Relaxed structures from a DFT study of an adlayer of SiH3 on Si-terminated PtSi(011) (axes b < a < c)

They can include metastable forms and reference structures, such as a clean host or a free molecule. Learned potentials proposed many of the starting structures, and made any amorphous part.

A slab (H3Pt48Si49), relaxed in rev-vdW-DF2 with the first 48 atoms held:
100
Lattice="13.2958 0 0 -5.9615 11.8844 0 0 0 25" pbc="T T F"
Si 6.135 1.099 6
Si 12.101 1.52 6
Si 1.321 4.07 6
Si 7.286 4.491 6
Si -3.494 7.041 6
Si 2.472 7.462 6
Si 4.988 10.012 6
Si -2.342 10.433 6
Pt 3.877 0.831 6.859
Pt 8.06 2.352 6.859
Pt -0.938 3.802 6.859
Pt 3.245 5.323 6.859
Pt 7.544 6.773 6.859
Pt -1.569 8.294 6.859
Pt 2.729 9.744 6.859
Pt 6.912 11.265 6.859
Pt 10.164 0.376 7.21
Pt 1.167 1.826 7.21
Pt 5.35 3.347 7.21
Pt 9.648 4.797 7.21
Pt 0.535 6.318 7.21
Pt 4.834 7.768 7.21
Pt -4.279 9.289 7.21
Pt 0.019 10.739 7.21
Si 7.906 0.108 8.069
Si 10.422 2.658 8.069
Si 3.091 3.079 8.069
Si 5.607 5.629 8.069
Si -1.723 6.051 8.069
Si 0.793 8.601 8.069
Si 6.758 9.022 8.069
Si -4.021 11.572 8.069
Si 4.608 0.151 9.099
Si 7.124 2.701 9.099
Si -0.206 3.122 9.099
Si 2.31 5.672 9.099
Si 8.275 6.093 9.099
Si -2.505 8.643 9.099
Si 3.461 9.065 9.099
Si 5.977 11.615 9.099
Pt 0.567 0.984 9.958
Pt 4.866 2.433 9.958
Pt 9.049 3.955 9.958
Pt 0.051 5.405 9.958
Pt 4.234 6.926 9.958
Pt 8.533 8.376 9.958
Pt -0.58 9.897 9.958
Pt 3.719 11.347 9.958
Pt 6.955 0.471 10.268
Pt 11.177 1.968 10.264
Pt 2.139 3.444 10.265
Pt 6.361 4.941 10.265
Pt -2.674 6.414 10.26
Pt 1.55 7.911 10.264
Pt 5.794 9.392 10.267
Pt -3.266 10.885 10.267
Si 2.847 1.303 11.125
Si 8.947 1.637 11.118
Si -1.968 4.271 11.118
Si 4.128 4.611 11.122
Si 6.503 7.246 11.1
Si -0.682 7.581 11.121
Si 1.702 10.211 11.12
Si 7.79 10.563 11.113
Si -0.423 1.228 12.289
Si 5.539 1.635 12.291
Si 8.058 4.181 12.28
Si 0.726 4.617 12.291
Si 3.251 7.158 12.296
Si 9.207 7.582 12.292
Si -1.574 10.136 12.283
Si 4.409 10.542 12.283
Pt 10.547 0.969 13.04
Pt 5.731 3.941 13.036
Pt 10.027 5.398 13.049
Pt 0.919 6.927 13.044
Pt -3.906 9.893 13.033
Pt 0.412 11.332 13.047
Pt 1.554 2.432 13.052
Pt 5.226 8.355 13.097
Pt 3.583 0.419 13.2
Pt 7.846 1.891 13.2
Pt -1.236 3.396 13.195
Pt 3.03 4.866 13.207
Pt 7.241 6.356 13.167
Pt -1.787 7.844 13.203
Pt 2.454 9.338 13.196
Pt 6.701 10.828 13.214
Si 7.492 8.668 14.119
Si 1.302 0.17 14.154
Si 3.825 2.712 14.173
Si 9.785 3.133 14.16
Si -0.995 5.687 14.161
Si 4.973 6.1 14.157
Si 0.164 9.082 14.154
Si 2.684 11.626 14.166
Si 8.03 8.306 16.373
H 9.22 7.411 16.471
H 6.861 7.666 17.049
H 8.334 9.624 17.008

A slab (H3Pt48Si49), relaxed in rev-vdW-DF2 with the first 48 atoms held:
100
Lattice="13.2958 0 0 -5.9615 11.8844 0 0 0 25" pbc="T T F"
Si 6.135 1.099 6
Si 12.101 1.52 6
Si 1.321 4.07 6
Si 7.286 4.491 6
Si -3.494 7.041 6
Si 2.472 7.462 6
Si 4.988 10.012 6
Si -2.342 10.433 6
Pt 3.877 0.831 6.859
Pt 8.06 2.352 6.859
Pt -0.938 3.802 6.859
Pt 3.245 5.323 6.859
Pt 7.544 6.773 6.859
Pt -1.569 8.294 6.859
Pt 2.729 9.744 6.859
Pt 6.912 11.265 6.859
Pt 10.164 0.376 7.21
Pt 1.167 1.826 7.21
Pt 5.35 3.347 7.21
Pt 9.648 4.797 7.21
Pt 0.535 6.318 7.21
Pt 4.834 7.768 7.21
Pt -4.279 9.289 7.21
Pt 0.019 10.739 7.21
Si 7.906 0.108 8.069
Si 10.422 2.658 8.069
Si 3.091 3.079 8.069
Si 5.607 5.629 8.069
Si -1.723 6.051 8.069
Si 0.793 8.601 8.069
Si 6.758 9.022 8.069
Si -4.021 11.572 8.069
Si 4.608 0.151 9.099
Si 7.124 2.701 9.099
Si -0.206 3.122 9.099
Si 2.31 5.672 9.099
Si 8.275 6.093 9.099
Si -2.505 8.643 9.099
Si 3.461 9.065 9.099
Si 5.977 11.615 9.099
Pt 0.567 0.984 9.958
Pt 4.866 2.433 9.958
Pt 9.049 3.955 9.958
Pt 0.051 5.405 9.958
Pt 4.234 6.926 9.958
Pt 8.533 8.376 9.958
Pt -0.58 9.897 9.958
Pt 3.719 11.347 9.958
Pt 6.955 0.472 10.268
Pt 11.177 1.968 10.264
Pt 2.139 3.444 10.265
Pt 6.361 4.941 10.265
Pt -2.674 6.414 10.26
Pt 1.549 7.911 10.264
Pt 5.794 9.392 10.267
Pt -3.266 10.885 10.267
Si 2.846 1.303 11.125
Si 8.948 1.637 11.118
Si -1.968 4.271 11.118
Si 4.128 4.611 11.122
Si 6.503 7.246 11.101
Si -0.682 7.58 11.121
Si 1.702 10.211 11.119
Si 7.79 10.563 11.114
Si -0.422 1.229 12.289
Si 5.539 1.635 12.291
Si 8.058 4.181 12.28
Si 0.726 4.617 12.291
Si 3.25 7.158 12.296
Si 9.207 7.582 12.292
Si -1.574 10.137 12.283
Si 4.409 10.542 12.284
Pt 10.548 0.97 13.04
Pt 5.732 3.941 13.036
Pt 10.027 5.399 13.049
Pt 0.919 6.928 13.045
Pt -3.906 9.894 13.033
Pt 0.412 11.333 13.046
Pt 1.554 2.433 13.052
Pt 5.226 8.355 13.095
Pt 3.583 0.419 13.2
Pt 7.847 1.891 13.2
Pt -1.236 3.397 13.196
Pt 3.031 4.867 13.207
Pt 7.242 6.357 13.167
Pt -1.786 7.844 13.203
Pt 2.454 9.338 13.195
Pt 6.701 10.828 13.214
Si 7.492 8.669 14.118
Si 1.302 0.169 14.155
Si 3.825 2.713 14.172
Si 9.785 3.133 14.161
Si -0.995 5.688 14.161
Si 4.973 6.101 14.157
Si 0.165 9.082 14.154
Si 2.685 11.626 14.165
Si 8.026 8.305 16.375
H 9.207 7.398 16.472
H 6.849 7.676 17.048
H 8.339 9.621 17.009

A slab (H3Pt48Si49), relaxed in rev-vdW-DF2 with the first 48 atoms held:
100
Lattice="13.2958 0 0 -5.9615 11.8844 0 0 0 25" pbc="T T F"
Si 6.135 1.099 6
Si 12.101 1.52 6
Si 1.321 4.07 6
Si 7.286 4.491 6
Si -3.494 7.041 6
Si 2.472 7.462 6
Si 4.988 10.012 6
Si -2.342 10.433 6
Pt 3.877 0.831 6.859
Pt 8.06 2.352 6.859
Pt -0.938 3.802 6.859
Pt 3.245 5.323 6.859
Pt 7.544 6.773 6.859
Pt -1.569 8.294 6.859
Pt 2.729 9.744 6.859
Pt 6.912 11.265 6.859
Pt 10.164 0.376 7.21
Pt 1.167 1.826 7.21
Pt 5.35 3.347 7.21
Pt 9.648 4.797 7.21
Pt 0.535 6.318 7.21
Pt 4.834 7.768 7.21
Pt -4.279 9.289 7.21
Pt 0.019 10.739 7.21
Si 7.906 0.108 8.069
Si 10.422 2.658 8.069
Si 3.091 3.079 8.069
Si 5.607 5.629 8.069
Si -1.723 6.051 8.069
Si 0.793 8.601 8.069
Si 6.758 9.022 8.069
Si -4.021 11.572 8.069
Si 4.608 0.151 9.099
Si 7.124 2.701 9.099
Si -0.206 3.122 9.099
Si 2.31 5.672 9.099
Si 8.275 6.093 9.099
Si -2.505 8.643 9.099
Si 3.461 9.065 9.099
Si 5.977 11.615 9.099
Pt 0.567 0.984 9.958
Pt 4.866 2.433 9.958
Pt 9.049 3.955 9.958
Pt 0.051 5.405 9.958
Pt 4.234 6.926 9.958
Pt 8.533 8.376 9.958
Pt -0.58 9.897 9.958
Pt 3.719 11.347 9.958
Pt 6.941 0.478 10.267
Pt 11.177 1.972 10.267
Pt 2.141 3.443 10.268
Pt 6.362 4.939 10.264
Pt -2.675 6.415 10.265
Pt 1.547 7.912 10.265
Pt 5.808 9.385 10.26
Pt -3.265 10.882 10.264
Si 2.849 1.298 11.119
Si 8.937 1.65 11.113
Si -1.968 4.274 11.125
Si 4.133 4.608 11.118
Si 6.513 7.243 11.118
Si -0.686 7.582 11.122
Si 1.689 10.217 11.1
Si 7.799 10.552 11.121
Si -0.427 1.223 12.283
Si 5.556 1.629 12.283
Si 8.059 4.199 12.289
Si 0.724 4.606 12.291
Si 3.244 7.152 12.28
Si 9.207 7.588 12.291
Si -1.564 10.129 12.296
Si 4.392 10.553 12.292
Pt 10.537 0.98 13.033
Pt 1.559 2.419 13.046
Pt 5.733 3.94 13.04
Pt 0.917 6.912 13.036
Pt 5.212 8.369 13.049
Pt -3.896 9.898 13.044
Pt 10.035 5.403 13.052
Pt 0.411 11.326 13.096
Pt 3.601 0.425 13.195
Pt 7.848 1.914 13.214
Pt -1.232 3.39 13.2
Pt 3.032 4.862 13.2
Pt 7.246 6.367 13.195
Pt -1.784 7.837 13.207
Pt 2.427 9.328 13.167
Pt 6.695 10.815 13.203
Si 2.677 11.639 14.119
Si 1.311 0.169 14.154
Si 3.832 2.712 14.166
Si 9.783 3.141 14.154
Si -0.99 5.683 14.173
Si 4.97 6.104 14.161
Si 7.486 8.658 14.161
Si 0.158 9.072 14.156
Si 3.215 11.28 16.375
H 4.397 10.375 16.476
H 9.49 0.714 17.005
H 2.04 10.654 17.054

A slab (H12Pt48Si52), relaxed in rev-vdW-DF2 with the first 48 atoms held:
112
Lattice="13.2958 0 0 -5.9615 11.8844 0 0 0 25" pbc="T T F"
Si 6.135 1.099 6
Si 12.101 1.52 6
Si 1.321 4.07 6
Si 7.286 4.491 6
Si -3.494 7.041 6
Si 2.472 7.462 6
Si 4.988 10.012 6
Si -2.342 10.433 6
Pt 3.877 0.831 6.859
Pt 8.06 2.352 6.859
Pt -0.938 3.802 6.859
Pt 3.245 5.323 6.859
Pt 7.544 6.773 6.859
Pt -1.569 8.294 6.859
Pt 2.729 9.744 6.859
Pt 6.912 11.265 6.859
Pt 10.164 0.376 7.21
Pt 1.167 1.826 7.21
Pt 5.35 3.347 7.21
Pt 9.648 4.797 7.21
Pt 0.535 6.318 7.21
Pt 4.834 7.768 7.21
Pt -4.279 9.289 7.21
Pt 0.019 10.739 7.21
Si 7.906 0.108 8.069
Si 10.422 2.658 8.069
Si 3.091 3.079 8.069
Si 5.607 5.629 8.069
Si -1.723 6.051 8.069
Si 0.793 8.601 8.069
Si 6.758 9.022 8.069
Si -4.021 11.572 8.069
Si 4.608 0.151 9.099
Si 7.124 2.701 9.099
Si -0.206 3.122 9.099
Si 2.31 5.672 9.099
Si 8.275 6.093 9.099
Si -2.505 8.643 9.099
Si 3.461 9.065 9.099
Si 5.977 11.615 9.099
Pt 0.567 0.984 9.958
Pt 4.866 2.433 9.958
Pt 9.049 3.955 9.958
Pt 0.051 5.405 9.958
Pt 4.234 6.926 9.958
Pt 8.533 8.376 9.958
Pt -0.58 9.897 9.958
Pt 3.719 11.347 9.958
Pt 6.958 0.47 10.262
Pt 11.188 1.958 10.266
Pt 2.122 3.451 10.266
Pt 6.355 4.944 10.262
Pt -2.671 6.412 10.262
Pt 1.559 7.901 10.266
Pt 5.79 9.393 10.266
Pt -3.273 10.886 10.262
Si 2.828 1.308 11.101
Si 8.957 1.629 11.101
Si -1.952 4.263 11.115
Si 4.113 4.624 11.115
Si 6.495 7.25 11.101
Si -0.672 7.572 11.101
Si 1.715 10.206 11.114
Si 7.78 10.566 11.115
Si -0.433 1.234 12.297
Si 5.513 1.641 12.283
Si 8.05 4.178 12.284
Si 0.723 4.623 12.297
Si 3.234 7.176 12.297
Si 9.18 7.583 12.283
Si -1.579 10.12 12.284
Si 4.39 10.565 12.297
Pt 5.717 3.945 13.02
Pt 10.018 5.393 13.02
Pt -3.912 9.888 13.02
Pt 0.389 11.335 13.02
Pt 10.534 0.981 13.09
Pt 1.542 2.429 13.091
Pt 0.905 6.923 13.09
Pt 5.209 8.371 13.09
Pt 3.558 0.414 13.169
Pt 7.83 1.88 13.169
Pt -1.218 3.412 13.218
Pt 3.023 4.898 13.218
Pt 7.225 6.356 13.169
Pt -1.799 7.822 13.169
Pt 2.449 9.354 13.217
Pt 6.69 10.84 13.218
Si 3.811 2.736 14.116
Si 9.791 3.147 14.116
Si 7.478 8.678 14.116
Si 0.162 9.089 14.115
Si 1.292 0.169 14.157
Si -1.003 5.687 14.156
Si 4.959 6.111 14.156
Si 2.664 11.629 14.155
H 5.614 1.47 16.409
Si 4.408 2.35 16.351
Si 9.183 3.514 16.352
H 7.864 4.214 16.412
H 9.287 7.416 16.405
Si 8.078 8.293 16.35
Si -0.449 9.457 16.351
H -1.769 10.156 16.409
H 4.714 3.659 17.005
H 10.229 4.365 16.999
H 8.381 9.602 17.004
H 0.596 10.309 16.998
H 3.271 1.679 17.053
H 9.08 2.2 17.058
H 6.943 7.618 17.053
H -0.551 8.143 17.057

A slab (H12Pt48Si52), relaxed in rev-vdW-DF2 with the first 48 atoms held:
112
Lattice="13.2958 0 0 -5.9615 11.8844 0 0 0 25" pbc="T T F"
Si 6.135 1.099 6
Si 12.101 1.52 6
Si 1.321 4.07 6
Si 7.286 4.491 6
Si -3.494 7.041 6
Si 2.472 7.462 6
Si 4.988 10.012 6
Si -2.342 10.433 6
Pt 3.877 0.831 6.859
Pt 8.06 2.352 6.859
Pt -0.938 3.802 6.859
Pt 3.245 5.323 6.859
Pt 7.544 6.773 6.859
Pt -1.569 8.294 6.859
Pt 2.729 9.744 6.859
Pt 6.912 11.265 6.859
Pt 10.164 0.376 7.21
Pt 1.167 1.826 7.21
Pt 5.35 3.347 7.21
Pt 9.648 4.797 7.21
Pt 0.535 6.318 7.21
Pt 4.834 7.768 7.21
Pt -4.279 9.289 7.21
Pt 0.019 10.739 7.21
Si 7.906 0.108 8.069
Si 10.422 2.658 8.069
Si 3.091 3.079 8.069
Si 5.607 5.629 8.069
Si -1.723 6.051 8.069
Si 0.793 8.601 8.069
Si 6.758 9.022 8.069
Si -4.021 11.572 8.069
Si 4.608 0.151 9.099
Si 7.124 2.701 9.099
Si -0.206 3.122 9.099
Si 2.31 5.672 9.099
Si 8.275 6.093 9.099
Si -2.505 8.643 9.099
Si 3.461 9.065 9.099
Si 5.977 11.615 9.099
Pt 0.567 0.984 9.958
Pt 4.866 2.433 9.958
Pt 9.049 3.955 9.958
Pt 0.051 5.405 9.958
Pt 4.234 6.926 9.958
Pt 8.533 8.376 9.958
Pt -0.58 9.897 9.958
Pt 3.719 11.347 9.958
Pt 6.936 0.479 10.266
Pt 11.17 1.973 10.262
Pt 2.143 3.441 10.262
Pt 6.374 4.929 10.266
Pt -2.692 6.422 10.265
Pt 1.541 7.915 10.262
Pt 5.81 9.383 10.262
Pt -3.255 10.872 10.265
Si 2.862 1.293 11.115
Si 8.927 1.652 11.115
Si -1.986 4.279 11.101
Si 4.142 4.6 11.102
Si 6.529 7.235 11.115
Si -0.701 7.594 11.115
Si 1.681 10.222 11.101
Si 7.809 10.542 11.101
Si -0.432 1.206 12.283
Si 5.537 1.651 12.297
Si 8.048 4.204 12.296
Si 0.698 4.611 12.284
Si 3.235 7.148 12.283
Si 9.204 7.593 12.296
Si -1.58 10.147 12.296
Si 4.366 10.553 12.283
Pt 10.531 0.973 13.02
Pt 1.536 2.421 13.02
Pt 0.902 6.915 13.02
Pt 5.203 8.364 13.02
Pt 5.72 3.953 13.09
Pt 10.024 5.399 13.089
Pt -3.909 9.895 13.089
Pt 0.395 11.341 13.09
Pt 3.596 0.441 13.217
Pt 7.837 1.926 13.218
Pt -1.257 3.384 13.169
Pt 3.015 4.85 13.169
Pt 7.263 6.383 13.218
Pt -1.792 7.869 13.217
Pt 2.41 9.326 13.169
Pt 6.682 10.793 13.169
Si 1.31 0.175 14.115
Si -1.005 5.706 14.115
Si 4.977 6.117 14.116
Si 2.662 11.648 14.116
Si 3.812 2.715 14.156
Si 9.773 3.14 14.156
Si 7.479 8.657 14.156
Si 0.144 9.082 14.156
Si 0.7 0.533 16.352
H 12.671 1.222 16.408
H 0.789 4.437 16.411
Si -0.411 5.325 16.352
Si 4.364 6.481 16.35
H 3.041 7.174 16.402
H 4.47 10.387 16.404
Si 3.26 11.262 16.351
H 9.522 0.687 17.005
H 1.737 1.387 17.006
H -0.096 6.636 17
H 5.402 7.335 17.005
H -1.552 4.668 17.06
H 4.266 5.166 17.056
H 2.126 10.588 17.055
H -5.355 11.1 17.054

A slab (H12Pt48Si52), relaxed in rev-vdW-DF2 with the first 48 atoms held:
112
Lattice="13.2958 0 0 -5.9615 11.8844 0 0 0 25" pbc="T T F"
Si 6.135 1.099 6
Si 12.101 1.52 6
Si 1.321 4.07 6
Si 7.286 4.491 6
Si -3.494 7.041 6
Si 2.472 7.462 6
Si 4.988 10.012 6
Si -2.342 10.433 6
Pt 3.877 0.831 6.859
Pt 8.06 2.352 6.859
Pt -0.938 3.802 6.859
Pt 3.245 5.323 6.859
Pt 7.544 6.773 6.859
Pt -1.569 8.294 6.859
Pt 2.729 9.744 6.859
Pt 6.912 11.265 6.859
Pt 10.164 0.376 7.21
Pt 1.167 1.826 7.21
Pt 5.35 3.347 7.21
Pt 9.648 4.797 7.21
Pt 0.535 6.318 7.21
Pt 4.834 7.768 7.21
Pt -4.279 9.289 7.21
Pt 0.019 10.739 7.21
Si 7.906 0.108 8.069
Si 10.422 2.658 8.069
Si 3.091 3.079 8.069
Si 5.607 5.629 8.069
Si -1.723 6.051 8.069
Si 0.793 8.601 8.069
Si 6.758 9.022 8.069
Si -4.021 11.572 8.069
Si 4.608 0.151 9.099
Si 7.124 2.701 9.099
Si -0.206 3.122 9.099
Si 2.31 5.672 9.099
Si 8.275 6.093 9.099
Si -2.505 8.643 9.099
Si 3.461 9.065 9.099
Si 5.977 11.615 9.099
Pt 0.567 0.984 9.958
Pt 4.866 2.433 9.958
Pt 9.049 3.955 9.958
Pt 0.051 5.405 9.958
Pt 4.234 6.926 9.958
Pt 8.533 8.376 9.958
Pt -0.58 9.897 9.958
Pt 3.719 11.347 9.958
Pt 6.936 0.48 10.265
Pt 11.17 1.973 10.262
Pt 2.143 3.441 10.262
Pt 6.374 4.929 10.266
Pt -2.692 6.422 10.266
Pt 1.541 7.915 10.262
Pt 5.81 9.384 10.262
Pt -3.255 10.872 10.266
Si 2.862 1.293 11.115
Si 8.927 1.652 11.115
Si -1.986 4.279 11.101
Si 4.142 4.6 11.101
Si 6.529 7.235 11.115
Si -0.701 7.595 11.115
Si 1.681 10.222 11.101
Si 7.809 10.542 11.101
Si -0.432 1.207 12.283
Si 5.538 1.651 12.297
Si 8.049 4.204 12.296
Si 0.699 4.612 12.283
Si 3.235 7.149 12.283
Si 9.205 7.593 12.296
Si -1.58 10.147 12.297
Si 4.366 10.554 12.283
Pt 10.531 0.973 13.02
Pt 1.536 2.422 13.02
Pt 0.903 6.916 13.02
Pt 5.204 8.364 13.02
Pt 5.72 3.953 13.09
Pt 10.024 5.399 13.09
Pt -3.909 9.895 13.089
Pt 0.395 11.342 13.09
Pt 3.596 0.441 13.218
Pt 7.837 1.927 13.218
Pt -1.257 3.384 13.169
Pt 3.015 4.851 13.169
Pt 7.263 6.383 13.218
Pt -1.792 7.869 13.218
Pt 2.41 9.326 13.169
Pt 6.682 10.793 13.169
Si 1.31 0.175 14.115
Si -1.004 5.706 14.115
Si 4.978 6.118 14.115
Si 2.664 11.648 14.116
Si 3.812 2.715 14.156
Si 9.773 3.139 14.156
Si 7.48 8.658 14.156
Si 0.144 9.082 14.156
Si 0.694 0.541 16.349
Si -0.397 5.321 16.348
Si 4.363 6.489 16.348
Si 3.27 11.26 16.348
H 12.665 1.23 16.396
H 0.816 4.45 16.397
H 3.044 7.189 16.396
H 4.487 10.394 16.393
H 9.527 0.686 17.005
H 1.729 1.399 17.002
H -0.098 6.632 17.002
H 5.405 7.341 17.001
H -1.525 4.643 17.058
H 4.258 5.178 17.059
H 2.145 10.576 17.056
H -5.363 11.112 17.057

A slab (H12Pt48Si52), relaxed in rev-vdW-DF2 with the first 48 atoms held:
112
Lattice="13.2958 0 0 -5.9615 11.8844 0 0 0 25" pbc="T T F"
Si 6.135 1.099 6
Si 12.101 1.52 6
Si 1.321 4.07 6
Si 7.286 4.491 6
Si -3.494 7.041 6
Si 2.472 7.462 6
Si 4.988 10.012 6
Si -2.342 10.433 6
Pt 3.877 0.831 6.859
Pt 8.06 2.352 6.859
Pt -0.938 3.802 6.859
Pt 3.245 5.323 6.859
Pt 7.544 6.773 6.859
Pt -1.569 8.294 6.859
Pt 2.729 9.744 6.859
Pt 6.912 11.265 6.859
Pt 10.164 0.376 7.21
Pt 1.167 1.826 7.21
Pt 5.35 3.347 7.21
Pt 9.648 4.797 7.21
Pt 0.535 6.318 7.21
Pt 4.834 7.768 7.21
Pt -4.279 9.289 7.21
Pt 0.019 10.739 7.21
Si 7.906 0.108 8.069
Si 10.422 2.658 8.069
Si 3.091 3.079 8.069
Si 5.607 5.629 8.069
Si -1.723 6.051 8.069
Si 0.793 8.601 8.069
Si 6.758 9.022 8.069
Si -4.021 11.572 8.069
Si 4.608 0.151 9.099
Si 7.124 2.701 9.099
Si -0.206 3.122 9.099
Si 2.31 5.672 9.099
Si 8.275 6.093 9.099
Si -2.505 8.643 9.099
Si 3.461 9.065 9.099
Si 5.977 11.615 9.099
Pt 0.567 0.984 9.958
Pt 4.866 2.433 9.958
Pt 9.049 3.955 9.958
Pt 0.051 5.405 9.958
Pt 4.234 6.926 9.958
Pt 8.533 8.376 9.958
Pt -0.58 9.897 9.958
Pt 3.719 11.347 9.958
Pt 6.941 0.476 10.265
Pt 11.175 1.968 10.265
Pt 2.143 3.437 10.258
Pt 6.377 4.934 10.27
Pt -2.69 6.416 10.259
Pt 1.55 7.91 10.259
Pt 5.799 9.384 10.27
Pt -3.263 10.882 10.258
Si 2.851 1.295 11.123
Si 8.933 1.647 11.114
Si -1.982 4.275 11.097
Si 4.144 4.598 11.098
Si 6.524 7.239 11.098
Si -0.693 7.589 11.106
Si 1.689 10.215 11.105
Si 7.797 10.556 11.117
Si -0.417 1.196 12.28
Si 5.545 1.637 12.297
Si 8.056 4.182 12.289
Si 0.706 4.602 12.287
Si 3.264 7.139 12.293
Si 9.211 7.573 12.295
Si -1.548 10.132 12.294
Si 4.406 10.528 12.29
Pt 10.542 0.955 13.011
Pt 1.541 2.416 13.036
Pt 0.92 6.908 13.018
Pt -3.884 9.888 13.017
Pt 5.725 3.939 13.087
Pt 10.029 5.383 13.089
Pt 5.234 8.343 13.074
Pt 0.42 11.332 13.09
Pt 3.595 0.417 13.2
Pt 7.847 1.911 13.22
Pt -1.251 3.371 13.161
Pt 3.021 4.838 13.159
Pt 7.261 6.359 13.183
Pt -1.779 7.846 13.207
Pt 2.44 9.313 13.167
Pt 6.706 10.805 13.219
Si 9.783 3.125 14.148
Si -0.995 5.691 14.108
Si 4.984 6.097 14.137
Si 7.505 8.658 14.136
Si 0.164 9.066 14.142
Si 2.686 11.632 14.115
Si 1.311 0.152 14.153
Si 3.822 2.706 14.161
H 2.775 6.935 16.248
Si 4.15 6.356 16.322
H -3.675 7.682 16.272
Si 8.315 8.403 16.33
Si -0.473 5.345 16.367
H 4.458 10.349 16.424
Si 3.257 11.234 16.356
H 0.717 4.451 16.487
H -4.781 9.767 16.909
H 9.517 0.654 17.023
H -1.647 4.712 17.043
H 4.095 5.013 16.979
H -0.175 6.667 17.001
H 2.107 10.565 17.038
H 5.019 7.273 17.117
H 7.364 7.631 17.184

A slab (H18Pt48Si54), relaxed in rev-vdW-DF2 with the first 48 atoms held:
120
Lattice="13.2958 0 0 -5.9615 11.8844 0 0 0 25" pbc="T T F"
Si 6.135 1.099 6
Si 12.101 1.52 6
Si 1.321 4.07 6
Si 7.286 4.491 6
Si -3.494 7.041 6
Si 2.472 7.462 6
Si 4.988 10.012 6
Si -2.342 10.433 6
Pt 3.877 0.831 6.859
Pt 8.06 2.352 6.859
Pt -0.938 3.802 6.859
Pt 3.245 5.323 6.859
Pt 7.544 6.773 6.859
Pt -1.569 8.294 6.859
Pt 2.729 9.744 6.859
Pt 6.912 11.265 6.859
Pt 10.164 0.376 7.21
Pt 1.167 1.826 7.21
Pt 5.35 3.347 7.21
Pt 9.648 4.797 7.21
Pt 0.535 6.318 7.21
Pt 4.834 7.768 7.21
Pt -4.279 9.289 7.21
Pt 0.019 10.739 7.21
Si 7.906 0.108 8.069
Si 10.422 2.658 8.069
Si 3.091 3.079 8.069
Si 5.607 5.629 8.069
Si -1.723 6.051 8.069
Si 0.793 8.601 8.069
Si 6.758 9.022 8.069
Si -4.021 11.572 8.069
Si 4.608 0.151 9.099
Si 7.124 2.701 9.099
Si -0.206 3.122 9.099
Si 2.31 5.672 9.099
Si 8.275 6.093 9.099
Si -2.505 8.643 9.099
Si 3.461 9.065 9.099
Si 5.977 11.615 9.099
Pt 0.567 0.984 9.958
Pt 4.866 2.433 9.958
Pt 9.049 3.955 9.958
Pt 0.051 5.405 9.958
Pt 4.234 6.926 9.958
Pt 8.533 8.376 9.958
Pt -0.58 9.897 9.958
Pt 3.719 11.347 9.958
Pt 6.945 0.476 10.268
Pt 11.183 1.958 10.266
Pt 2.124 3.448 10.268
Pt 6.364 4.932 10.269
Pt -2.676 6.411 10.255
Pt 1.556 7.9 10.262
Pt 5.789 9.391 10.263
Pt -3.27 10.882 10.256
Si 2.83 1.304 11.098
Si 8.943 1.643 11.098
Si -1.959 4.265 11.113
Si 4.122 4.615 11.09
Si 6.511 7.247 11.089
Si -0.675 7.567 11.096
Si 1.708 10.209 11.091
Si 7.783 10.561 11.115
Si -0.44 1.222 12.292
Si 5.52 1.633 12.293
Si 8.032 4.172 12.288
Si 0.701 4.61 12.289
Si 3.235 7.145 12.299
Si 9.162 7.584 12.284
Si -1.562 10.11 12.29
Si 4.379 10.558 12.304
Pt 10.003 5.394 13.002
Pt -3.91 9.884 13.016
Pt 10.52 0.981 13.059
Pt 1.537 2.413 13.082
Pt 5.698 3.938 13.064
Pt 0.897 6.909 13.086
Pt 5.207 8.359 13.063
Pt 0.409 11.323 13.059
Pt 3.569 0.394 13.151
Pt 7.827 1.89 13.184
Pt -1.235 3.398 13.212
Pt 3.008 4.863 13.169
Pt 7.219 6.352 13.171
Pt -1.81 7.813 13.155
Pt 2.434 9.325 13.173
Pt 6.683 10.825 13.214
Si 1.293 0.161 14.139
Si 3.807 2.71 14.12
Si 9.78 3.149 14.121
Si -1.017 5.676 14.147
Si 4.961 6.101 14.146
Si 7.468 8.664 14.116
Si 0.154 9.073 14.116
Si 2.662 11.63 14.145
Si 4.322 2.106 16.332
Si 9.242 3.726 16.334
H 9.482 7.581 16.303
Si 8.209 8.363 16.324
Si -0.602 9.369 16.32
H -1.952 10.007 16.288
H 5.61 1.349 16.356
H 7.863 4.302 16.381
Si 4.37 6.44 16.408
Si 3.239 11.192 16.393
H 4.699 11.453 16.579
H 2.968 5.984 16.655
H 4.478 7.895 16.721
H 2.945 9.77 16.736
H 10.232 4.748 16.794
H 3.22 1.243 16.86
H -4.848 9.707 16.934
H -0.685 8.039 16.999
H 7.197 7.621 17.138
H 0.33 10.259 17.079
H 9.309 2.536 17.236
H 4.453 3.319 17.195
H 8.411 0.195 17.301
H 5.302 5.679 17.293
